Relaxed structures: Fm-3m CaF2(111) on Fm-3m Rb2PtCl6(111)

3 cells of CaF2(111) on 1 of Rb2PtCl6(111), with [11-2] along [10-1]; the film is strained by +4.6% and +4.6% in the plane and −4.2% along its normal. The learned potential PET-MAD placed the film on the substrate, for up to three pairs of terminations. DFT then relaxed up to 6 Å on each side of the interface, with the rest of the substrate held and the rest of the film rigid, and the same atoms of each slab alone.

The interface (18 Ca, 24 Cl, 36 F, 4 Pt and 8 Rb atoms), relaxed in r2SCAN+rVV10:
90
Lattice="6.9548 0 0 -3.4774 6.0231 0 0 0 51.84" pbc="T T F"
Cl 1.659 0.958 6.579
Cl 5.301 0.956 6.579
Cl 3.479 4.114 6.577
Rb 0.005 4.013 6.682
Pt 0.004 0.002 7.92
Cl 0.001 1.897 9.29
Cl -1.833 5.077 9.289
Cl 1.839 5.073 9.288
Rb 3.481 2.01 9.388
Rb 0 0 12.23
Cl 3.477 0.103 12.303
Cl 1.828 2.96 12.303
Cl 5.127 2.96 12.303
Pt 3.477 2.008 13.65
Cl 1.828 1.055 14.997
Cl 5.127 1.055 14.997
Cl 3.477 3.913 14.997
Rb 0 4.015 15.07
Rb 3.477 2.008 17.909
Cl 0 2.111 17.982
Cl -1.65 4.968 17.982
Cl 1.65 4.968 17.982
Pt 0 4.015 19.328
Rb 0 0 20.748
Cl -1.65 3.063 20.675
Cl 1.65 3.063 20.675
Cl 0 5.92 20.675
Rb -0.009 4.024 23.614
Cl 5.302 0.924 23.666
Cl 1.599 0.976 23.673
Cl 3.498 4.157 23.669
Pt 6.94 0.011 25.068
Rb 3.466 2.02 26.124
Cl -0.049 1.928 26.398
Cl 1.814 5.047 26.392
Cl -1.818 5.104 26.402
F 3.443 2.017 28.729
F -0.038 4.024 28.824
F 6.915 0.009 29.056
Ca 2.261 4.071 29.549
Ca -1.229 5.994 29.548
Ca -1.149 2.01 29.55
F 1.177 2.059 30.25
F 4.533 0.035 30.25
F 4.607 3.957 30.25
F 5.782 2.003 31.814
F 2.279 4.053 31.814
F -1.224 6.018 31.814
Ca 4.596 0.012 32.53
Ca 1.123 2.016 32.53
Ca 4.595 4.022 32.53
F 6.915 0.009 33.242
F 3.438 2.017 33.224
F -0.04 4.025 33.23
F 4.597 0.009 34.821
F 1.12 2.017 34.821
F 4.597 4.025 34.821
Ca 6.915 0.01 35.527
Ca 3.437 2.017 35.527
Ca -0.04 4.025 35.527
F 2.278 0.008 36.234
F 5.755 2.016 36.234
F 2.278 4.023 36.234
F 6.915 0.009 37.824
F 3.438 2.017 37.824
F -0.039 4.025 37.824
Ca 2.278 0.01 38.53
Ca 5.756 2.017 38.53
Ca 2.278 4.025 38.53
F 4.596 0.008 39.236
F 1.119 2.016 39.236
F 4.596 4.023 39.236
F 2.28 0.007 40.828
F 5.757 2.014 40.828
F 2.28 4.022 40.828
Ca 4.592 0.008 41.537
Ca 1.115 2.016 41.537
Ca 4.592 4.023 41.537
F 6.916 0.005 42.252
F 3.439 2.013 42.252
F -0.039 4.021 42.252
F 4.602 0.005 43.811
F 1.125 2.013 43.811
F 4.602 4.021 43.811
Ca 6.916 0.003 44.532
Ca 3.439 2.01 44.532
Ca -0.039 4.018 44.532
F 2.283 0.005 45.258
F 5.761 2.013 45.258
F 2.283 4.02 45.258

The strained slab of Fm-3m CaF2(111) alone (18 Ca and 36 F atoms), relaxed in r2SCAN+rVV10:
54
Lattice="6.9548 0 0 -3.4774 6.0231 0 0 0 30.24" pbc="T T F"
F 6.917 0.014 6.892
F 3.44 2.022 6.892
F -0.038 4.029 6.892
Ca 2.278 0.012 7.616
Ca 5.756 2.02 7.616
Ca 2.278 4.028 7.616
F 4.597 0.011 8.339
F 1.119 2.019 8.339
F 4.597 4.027 8.339
F 2.278 0.012 9.896
F 5.755 2.019 9.896
F 2.278 4.027 9.896
Ca 4.594 0.011 10.611
Ca 1.117 2.018 10.611
Ca 4.594 4.026 10.611
F 6.913 0.011 11.32
F 3.436 2.018 11.32
F -0.042 4.026 11.32
F 4.594 0.011 12.912
F 1.116 2.019 12.912
F 4.594 4.027 12.912
Ca 6.912 0.011 13.618
Ca 3.434 2.019 13.618
Ca -0.043 4.027 13.618
F 2.275 0.01 14.324
F 5.752 2.017 14.324
F 2.275 4.025 14.324
F 6.912 0.011 15.914
F 3.435 2.019 15.914
F -0.043 4.027 15.914
Ca 2.275 0.011 16.62
Ca 5.752 2.019 16.62
Ca 2.275 4.027 16.62
F 4.593 0.01 17.326
F 1.115 2.017 17.326
F 4.593 4.025 17.326
F 2.276 0.008 18.918
F 5.754 2.016 18.918
F 2.276 4.024 18.918
Ca 4.589 0.01 19.627
Ca 1.111 2.017 19.627
Ca 4.589 4.025 19.627
F 6.913 0.007 20.342
F 3.435 2.015 20.342
F -0.042 4.023 20.342
F 4.598 0.007 21.901
F 1.121 2.015 21.901
F 4.599 4.023 21.901
Ca 6.913 0.004 22.622
Ca 3.435 2.012 22.622
Ca -0.042 4.02 22.622
F 2.28 0.007 23.348
F 5.757 2.014 23.348
F 2.28 4.022 23.348
